Relaxed structures from a DFT study of an NbOI2-type monolayer of NbOBr2; at -2% biaxial strain

They can include metastable forms, forms that only their symmetry keeps from distorting, and reference structures, such as a clean host or a free molecule. Many lattices were held, and may come from another functional.

A free-standing sheet (4 Br, 2 Nb and 2 O atoms), relaxed in r2SCAN+rVV10:
8
Lattice="3.7918 0 0 0 6.8588 0 0 0 19" pbc="T T F"
Br 0.048 0 7.382
Br 0.048 3.429 7.673
Nb 0.048 1.479 9.5
O 1.944 1.578 9.5
O 1.944 5.281 9.5
Nb 0.048 5.38 9.5
Br 0.048 3.429 11.327
Br 0.048 0 11.618

A free-standing sheet (4 Br, 2 Nb and 2 O atoms), relaxed in r2SCAN:
8
Lattice="3.8076 0 0 0 6.8923 0 0 0 19" pbc="T T F"
Br 0.048 0 7.383
Br 0.048 3.446 7.68
Nb 0.049 1.484 9.5
O 1.952 1.566 9.5
O 1.952 5.326 9.5
Nb 0.048 5.408 9.5
Br 0.048 3.446 11.32
Br 0.048 0 11.617

A free-standing sheet (4 Br, 2 Nb and 2 O atoms), relaxed in PBEsol:
8
Lattice="3.7863 0 0 0 6.8263 0 0 0 19" pbc="T T F"
Br 0.048 0.003 7.434
Br 0.048 3.396 7.716
Nb 0.049 1.479 9.52
O 1.941 5.248 9.457
Nb 0.047 5.348 9.545
O 1.941 1.578 9.609
Br 0.048 3.431 11.349
Br 0.048 6.824 11.632

A free-standing sheet (4 Br, 2 Nb and 2 O atoms), relaxed in PBEsol:
8
Lattice="3.7863 0 0 0 6.8263 0 0 0 19" pbc="T T F"
Br 0.048 0 7.402
Br 0.048 3.413 7.683
Nb 0.048 1.479 9.5
O 1.941 1.589 9.5
O 1.941 5.237 9.5
Nb 0.048 5.348 9.5
Br 0.048 3.413 11.317
Br 0.048 0 11.598

A free-standing sheet (4 Br, 2 Nb and 2 O atoms), relaxed in LDA:
8
Lattice="3.7376 0 0 0 6.7648 0 0 0 19" pbc="T T F"
Br 0.047 0.001 7.445
Br 0.047 3.351 7.716
O 1.916 5.165 9.397
Nb 0.048 1.469 9.51
Nb 0.048 5.296 9.555
O 1.916 1.599 9.669
Br 0.047 3.414 11.349
Br 0.048 6.764 11.621

A free-standing sheet (4 Br, 2 Nb and 2 O atoms), relaxed in LDA:
8
Lattice="3.7376 0 0 0 6.7648 0 0 0 19" pbc="T T F"
Br 0.048 0 7.415
Br 0.048 3.382 7.679
Nb 0.048 1.469 9.5
O 1.916 1.638 9.5
O 1.916 5.126 9.5
Nb 0.047 5.296 9.5
Br 0.048 3.382 11.321
Br 0.048 0 11.585
